Relaxed structures: Pm-3m ThTe(100) on P63/mcm Sc5Ge3(10-10)

6 cells of ThTe(100) on 2 of Sc5Ge3(10-10), with [010] along [1-210]; the film is strained by +2.9% and +1.9% in the plane and −1.7% along its normal. The learned potential PET-MAD placed the film on the substrate, for up to three pairs of terminations. DFT then relaxed up to 6 Å on each side of the interface, with the rest of the substrate held and the rest of the film rigid, and the same atoms of each slab alone.

The interface (24 Ge, 40 Sc, 18 Te and 18 Th atoms), relaxed in r2SCAN+rVV10:
100
Lattice="0 7.9262 0 -11.7778 0 0 0 0 38.4" pbc="T T F"
Sc -10.307 1.072 7.427
Sc -4.418 1.072 7.427
Sc -7.362 6.857 7.428
Sc -1.474 6.857 7.428
Sc -11.774 3.963 7.96
Sc -8.833 3.964 7.957
Sc -5.885 3.963 7.96
Sc -2.944 3.964 7.957
Ge -7.356 1.539 8.094
Ge -1.468 1.539 8.094
Ge -10.304 6.387 8.098
Ge -4.415 6.387 8.098
Ge -10.302 2.418 9.804
Ge -4.413 2.418 9.804
Ge -7.359 5.509 9.806
Ge -1.47 5.509 9.806
Sc -8.832 0.001 10.166
Sc -5.889 0.002 10.164
Sc -2.943 0.001 10.166
Sc 0 0.002 10.164
Sc -7.362 2.99 10.811
Sc -1.474 2.99 10.811
Sc -10.306 4.936 10.811
Sc -4.417 4.936 10.811
Ge -7.361 0.846 12.454
Ge -1.472 0.846 12.454
Sc -10.306 2.054 12.454
Sc -4.417 2.054 12.454
Sc -7.361 5.872 12.454
Sc -1.472 5.872 12.454
Ge -10.306 7.08 12.454
Ge -4.417 7.08 12.454
Sc -7.361 3.008 14.108
Sc -1.472 3.008 14.108
Sc -10.306 4.918 14.108
Sc -4.417 4.918 14.108
Sc -5.873 0.005 14.743
Sc -2.961 0.005 14.743
Sc -8.818 7.923 14.705
Sc -0.016 7.923 14.706
Ge -10.306 2.417 15.101
Ge -4.417 2.403 15.204
Ge -7.304 5.527 15.165
Ge -1.53 5.527 15.165
Ge -10.306 6.374 16.545
Ge -7.344 1.542 16.596
Ge -1.491 1.542 16.596
Ge -4.417 6.359 16.685
Sc -8.825 4.022 16.949
Sc -0.009 4.022 16.949
Sc -5.885 3.926 17.132
Sc -2.95 3.926 17.133
Sc -10.306 0.979 17.495
Sc -7.335 6.973 17.722
Sc -1.5 6.973 17.722
Sc -4.417 0.883 17.912
Ge -10.306 3.057 19.005
Sc -7.609 1.98 19.22
Sc -1.225 1.981 19.22
Sc -10.306 6.237 19.17
Ge -4.418 3.056 19.447
Sc -4.417 5.837 19.361
Ge -7.515 4.879 19.468
Ge -1.32 4.879 19.468
Th -10.307 1.05 21.261
Th -6.79 7.2 21.417
Th -2.045 7.201 21.417
Th -10.308 4.437 21.504
Th -6.41 3.199 21.784
Th -2.426 3.199 21.783
Te -4.418 1.111 23.397
Te -4.419 5.234 23.428
Te -8.245 1.172 23.692
Te -0.592 1.172 23.692
Te -8.219 5.174 23.702
Te -0.618 5.174 23.702
Th -10.307 3.183 25.339
Th -6.347 7.146 25.417
Th -2.491 7.146 25.417
Th -10.308 7.157 25.399
Th -6.347 3.187 25.476
Th -2.491 3.187 25.476
Te -8.345 1.206 27.326
Te -4.419 1.206 27.326
Te -0.493 1.206 27.326
Te -8.345 5.169 27.326
Te -4.419 5.169 27.326
Te -0.493 5.169 27.326
Th -10.311 3.18 29.351
Th -6.385 3.18 29.351
Th -2.459 3.18 29.351
Th -10.311 7.143 29.351
Th -6.385 7.143 29.351
Th -2.459 7.143 29.351
Te -8.347 1.204 31.022
Te -4.421 1.204 31.022
Te -0.495 1.204 31.022
Te -8.347 5.167 31.022
Te -4.421 5.167 31.022
Te -0.495 5.167 31.022

The strained slab of Pm-3m ThTe(100) alone (18 Te and 18 Th atoms), relaxed in r2SCAN+rVV10:
36
Lattice="0 7.9262 0 -11.7778 0 0 0 0 22.4" pbc="T T F"
Th -10.317 3.21 6.502
Th -6.391 3.21 6.502
Th -2.465 3.21 6.502
Th -10.317 7.173 6.502
Th -6.391 7.173 6.502
Th -2.465 7.173 6.502
Te -8.354 1.229 8.245
Te -4.428 1.229 8.245
Te -0.502 1.229 8.245
Te -8.354 5.192 8.245
Te -4.428 5.192 8.245
Te -0.502 5.192 8.245
Th -10.318 3.21 10.154
Th -6.392 3.21 10.154
Th -2.466 3.21 10.154
Th -10.318 7.173 10.154
Th -6.392 7.173 10.154
Th -2.466 7.173 10.154
Te -8.355 1.228 12.045
Te -4.429 1.228 12.045
Te -0.503 1.228 12.045
Te -8.355 5.191 12.045
Te -4.429 5.191 12.045
Te -0.503 5.191 12.045
Th -10.321 3.202 14.07
Th -6.395 3.202 14.07
Th -2.469 3.202 14.07
Th -10.321 7.165 14.07
Th -6.395 7.165 14.07
Th -2.469 7.165 14.07
Te -8.358 1.226 15.742
Te -4.432 1.226 15.742
Te -0.506 1.226 15.742
Te -8.358 5.189 15.742
Te -4.432 5.189 15.742
Te -0.506 5.189 15.742

The interface (24 Ge, 40 Sc, 18 Te and 18 Th atoms), relaxed in r2SCAN+rVV10:
100
Lattice="0 7.9262 0 -11.7778 0 0 0 0 38.4" pbc="T T F"
Ge -10.301 2.271 7.355
Ge -4.412 2.271 7.355
Ge -7.353 5.652 7.357
Ge -1.464 5.652 7.357
Sc -5.889 0.003 7.796
Sc -0.001 0.003 7.796
Sc -8.833 7.922 7.795
Sc -2.944 7.922 7.795
Sc -7.371 3.044 8.209
Sc -1.482 3.044 8.209
Sc -10.317 4.881 8.202
Sc -4.428 4.881 8.202
Ge -7.364 0.907 10.022
Ge -1.475 0.907 10.022
Sc -10.31 2.044 10.021
Sc -4.421 2.044 10.021
Sc -7.362 5.883 10.024
Sc -1.473 5.883 10.024
Ge -10.309 7.018 10.021
Ge -4.42 7.018 10.021
Sc -7.366 3.022 11.675
Sc -1.477 3.022 11.675
Sc -10.306 4.904 11.675
Sc -4.417 4.904 11.675
Sc -8.833 0 12.29
Sc -5.889 0 12.29
Sc -2.945 0 12.29
Sc 0 0 12.29
Ge -10.306 2.405 12.701
Ge -4.417 2.405 12.701
Ge -7.361 5.522 12.701
Ge -1.472 5.522 12.701
Ge -7.361 1.559 14.167
Ge -1.472 1.559 14.167
Ge -10.306 6.368 14.167
Ge -4.417 6.368 14.167
Sc -8.833 3.963 14.578
Sc -5.889 3.963 14.578
Sc -2.945 3.963 14.578
Sc 0 3.963 14.578
Sc -1.472 6.944 15.136
Sc -10.318 0.951 15.239
Sc -4.404 0.951 15.239
Sc -7.361 6.997 15.204
Sc -1.472 1.901 16.838
Ge -1.472 4.744 16.823
Sc -7.361 1.947 16.9
Ge -10.303 3.123 16.881
Ge -4.419 3.123 16.881
Ge -7.361 4.878 16.864
Sc -10.332 6.043 16.851
Sc -4.39 6.043 16.852
Sc -1.472 6.98 18.257
Sc -7.363 7.091 18.591
Sc -10.319 1.066 18.748
Sc -4.404 1.066 18.748
Sc -8.86 4.156 19.084
Sc -5.861 4.158 19.085
Sc -2.939 3.905 19.182
Sc -0.004 3.905 19.182
Ge -1.472 1.436 19.497
Ge -10.758 6.39 19.501
Ge -3.961 6.39 19.501
Ge -7.359 1.689 19.674
Th -1.47 6.67 21.571
Th -9.279 2.507 21.93
Th -5.439 2.507 21.931
Th -9.196 6.441 21.892
Th -5.523 6.441 21.892
Th -1.47 2.671 22.075
Te -11.288 0.544 23.66
Te -3.43 0.544 23.66
Te -11.254 4.62 23.661
Te -3.464 4.62 23.661
Te -7.359 0.518 23.776
Te -7.359 4.465 23.778
Th -1.47 6.516 25.531
Th -9.328 2.526 25.649
Th -5.39 2.526 25.649
Th -9.328 6.494 25.649
Th -5.39 6.494 25.649
Th -1.471 2.533 25.686
Te -11.285 0.549 27.499
Te -7.359 0.549 27.499
Te -3.433 0.549 27.499
Te -11.285 4.512 27.499
Te -7.359 4.512 27.499
Te -3.433 4.512 27.499
Th -9.325 2.523 29.524
Th -5.399 2.523 29.524
Th -1.473 2.523 29.524
Th -9.325 6.486 29.524
Th -5.399 6.486 29.524
Th -1.473 6.486 29.524
Te -11.287 0.546 31.196
Te -7.361 0.546 31.196
Te -3.435 0.546 31.196
Te -11.287 4.509 31.196
Te -7.361 4.509 31.196
Te -3.435 4.509 31.196

The interface (24 Ge, 40 Sc, 18 Te and 18 Th atoms), relaxed in r2SCAN+rVV10:
100
Lattice="0 7.9262 0 -11.7778 0 0 0 0 38.4" pbc="T T F"
Sc -7.37 2.246 7.429
Sc -1.481 2.246 7.429
Sc -10.304 5.685 7.434
Sc -4.415 5.685 7.434
Ge -10.308 2.982 7.531
Ge -4.419 2.982 7.531
Ge -7.358 4.944 7.537
Ge -1.469 4.944 7.537
Sc -10.308 0.973 9.165
Sc -4.419 0.973 9.165
Sc -7.362 6.955 9.165
Sc -1.474 6.955 9.165
Sc -8.833 3.964 9.78
Sc -5.888 3.963 9.78
Sc -2.944 3.964 9.78
Sc 0.001 3.963 9.78
Ge -7.358 1.541 10.089
Ge -1.469 1.541 10.089
Ge -10.302 6.386 10.095
Ge -4.413 6.386 10.095
Ge -10.302 2.403 11.644
Ge -4.413 2.403 11.644
Ge -7.359 5.523 11.647
Ge -1.47 5.523 11.647
Sc -11.776 0 12.031
Sc -8.832 0.001 12.033
Sc -5.887 0 12.031
Sc -2.943 0.001 12.033
Sc -7.361 3.008 12.657
Sc -1.472 3.008 12.657
Sc -10.306 4.918 12.657
Sc -4.417 4.918 12.657
Ge -7.361 0.846 14.31
Ge -1.472 0.846 14.31
Sc -10.306 2.054 14.31
Sc -4.417 2.054 14.31
Sc -7.361 5.872 14.31
Sc -1.472 5.872 14.31
Ge -10.306 7.08 14.31
Ge -4.417 7.08 14.31
Sc -7.36 3.004 15.991
Sc -1.472 2.97 16.012
Sc -10.332 4.933 15.991
Sc -4.389 4.934 15.991
Sc -8.833 0.022 16.609
Sc -5.889 0.023 16.609
Sc -11.766 7.903 16.581
Sc -2.956 7.904 16.581
Ge -10.352 2.428 16.987
Ge -4.369 2.429 16.988
Ge -1.472 5.449 16.995
Ge -7.36 5.531 16.959
Ge -1.471 1.54 18.571
Ge -10.277 6.35 18.576
Ge -4.445 6.351 18.574
Sc -8.831 3.965 18.779
Sc -5.891 3.965 18.782
Ge -7.36 1.638 18.903
Sc -11.751 3.959 19.071
Sc -2.97 3.96 19.074
Sc -10.409 0.95 19.339
Sc -4.31 0.951 19.338
Sc -1.473 6.915 19.288
Sc -7.361 6.991 19.323
Th -1.467 1.828 21.603
Th -9.451 5.962 21.58
Th -5.26 5.965 21.579
Th -9.227 2.122 21.695
Th -5.482 2.123 21.7
Th -1.467 5.814 21.992
Te -7.356 0.012 23.533
Te -11.251 3.889 23.623
Te -3.461 3.89 23.624
Te -7.357 4.048 23.58
Te -11.267 7.909 23.589
Te -3.445 7.911 23.589
Th -1.468 1.948 25.494
Th -9.309 1.972 25.468
Th -5.405 1.972 25.47
Th -1.468 5.913 25.547
Th -9.317 5.951 25.474
Th -5.397 5.952 25.474
Te -11.283 3.951 27.356
Te -7.357 3.951 27.356
Te -3.431 3.951 27.356
Te -11.283 7.914 27.356
Te -7.357 7.914 27.356
Te -3.431 7.914 27.356
Th -9.323 1.963 29.382
Th -5.397 1.963 29.382
Th -1.471 1.963 29.382
Th -9.323 5.926 29.382
Th -5.397 5.926 29.382
Th -1.471 5.926 29.382
Te -11.285 3.949 31.053
Te -7.36 3.949 31.053
Te -3.434 3.949 31.053
Te -11.285 7.912 31.053
Te -7.36 7.912 31.053
Te -3.434 7.912 31.053
